Relaxed structures: Pca21 ZrO2(100) on P-3m1 Ge2Sb2Te5(0001)

3 cells of ZrO2(100) on 5 of Ge2Sb2Te5(0001), with [011] along [1-100]; the film is strained by +2.4% and −1.5% in the plane and −0.1% along its normal. The learned potential PET-MAD placed the film on the substrate, for up to three pairs of terminations. DFT then relaxed up to 6 Å on each side of the interface, with the rest of the substrate held and the rest of the film rigid, and the same atoms of each slab alone.

The strained slab of Pca21 ZrO2(100) alone (84 O and 42 Zr atoms), relaxed in r2SCAN+rVV10:
126
Lattice="0 7.3495 0 -10.6082 -3.6748 0 0 0 32" pbc="T T F"
O -2.435 4.133 7.023
O -6.143 1.706 7.127
O -9.444 0.513 7.174
O -5.667 5.381 7.19
O -8.481 4.08 7.298
O -3.338 0.426 7.415
Zr -5.504 -0.069 7.871
Zr -9.175 -1.421 7.997
Zr -6.24 3.567 7.977
Zr -9.322 2.199 8.137
Zr -2.581 2.385 8.094
Zr -2.492 5.815 8.05
O -0.648 6.5 8.549
O -0.575 2.145 8.553
O -4.36 3.127 8.748
O -7.542 -0.575 8.768
O -7.662 2.547 9.345
O -3.967 -1.168 9.4
O -2.22 4.213 9.602
O -9.331 -2.735 9.697
O -5.683 0.768 9.719
O -9.582 0.93 9.884
O -6.095 4.547 9.92
O -2.526 1.235 9.951
Zr -0.591 0.719 10.44
Zr -7.538 0.588 10.578
Zr -4.135 4.251 10.581
Zr -4.137 0.439 10.969
Zr -7.76 4.132 10.977
Zr -0.648 4.297 10.959
O -1.174 6.285 11.358
O -8.156 -1.126 11.503
O -4.626 2.53 11.519
O -0.668 2.323 11.784
O -4.254 -1.441 11.981
O -7.795 2.242 11.968
O -9.572 -3.225 12.234
O -5.972 0.454 12.228
O -2.422 4.156 12.241
O -10.015 0.717 12.688
O -2.943 0.717 12.688
O -6.479 4.392 12.688
Zr -9.458 -1.343 13.223
Zr -5.922 2.332 13.223
Zr -2.386 6.007 13.223
Zr -5.819 -1.212 13.542
Zr -9.355 2.463 13.542
Zr -2.283 2.463 13.542
O -7.781 -0.609 14.106
O -4.245 3.065 14.106
O -0.709 6.74 14.106
O -3.975 -1.125 14.609
O -7.511 2.55 14.609
O -0.439 2.55 14.609
O -9.278 -2.962 14.804
O -5.742 0.713 14.804
O -2.206 4.387 14.804
O -9.549 1.228 15.308
O -2.477 1.228 15.308
O -6.013 4.903 15.308
Zr -7.586 0.627 15.872
Zr -0.514 0.627 15.872
Zr -4.05 4.302 15.872
Zr -4.155 0.494 16.191
Zr -7.691 4.169 16.191
Zr -0.619 4.169 16.191
O -8.246 -1.121 16.726
O -4.71 2.554 16.726
O -1.174 6.229 16.726
O -4.227 -1.391 17.233
O -7.763 2.283 17.233
O -0.691 2.283 17.233
O -9.531 -3.228 17.446
O -5.995 0.447 17.446
O -2.459 4.122 17.446
O -10.015 0.717 17.953
O -2.943 0.717 17.953
O -6.479 4.392 17.953
Zr -9.458 -1.343 18.489
Zr -5.922 2.332 18.489
Zr -2.386 6.007 18.489
Zr -5.819 -1.212 18.807
Zr -9.355 2.463 18.807
Zr -2.283 2.463 18.807
O -7.781 -0.609 19.372
O -4.245 3.065 19.372
O -0.709 6.74 19.372
O -3.987 -1.113 19.815
O -7.523 2.561 19.815
O -0.451 2.561 19.815
O -9.294 -2.955 20.152
O -5.758 0.72 20.152
O -2.222 4.395 20.152
O -9.525 1.159 20.537
O -2.453 1.159 20.537
O -5.989 4.834 20.537
Zr -7.616 0.637 21.177
Zr -0.544 0.637 21.177
Zr -4.08 4.311 21.177
Zr -4.141 0.528 21.443
Zr -7.676 4.203 21.443
Zr -0.604 4.203 21.443
O -7.985 -1.152 22.082
O -4.449 2.522 22.082
O -0.913 6.197 22.082
O -4.176 -1.32 22.358
O -7.713 2.355 22.358
O -0.64 2.355 22.358
O -9.463 -3.139 22.929
O -5.927 0.536 22.929
O -2.391 4.21 22.929
O -9.718 0.635 23.155
O -2.646 0.635 23.155
O -6.182 4.309 23.155
Zr -9.473 -1.252 23.869
Zr -5.937 2.422 23.869
Zr -2.401 6.097 23.869
Zr -5.864 -1.241 23.97
Zr -9.4 2.433 23.97
Zr -2.328 2.433 23.97
O -7.712 -1.18 24.817
O -4.176 2.495 24.817
O -0.64 6.17 24.817
O -4.138 -1.29 24.954
O -7.675 2.385 24.954
O -0.602 2.385 24.954
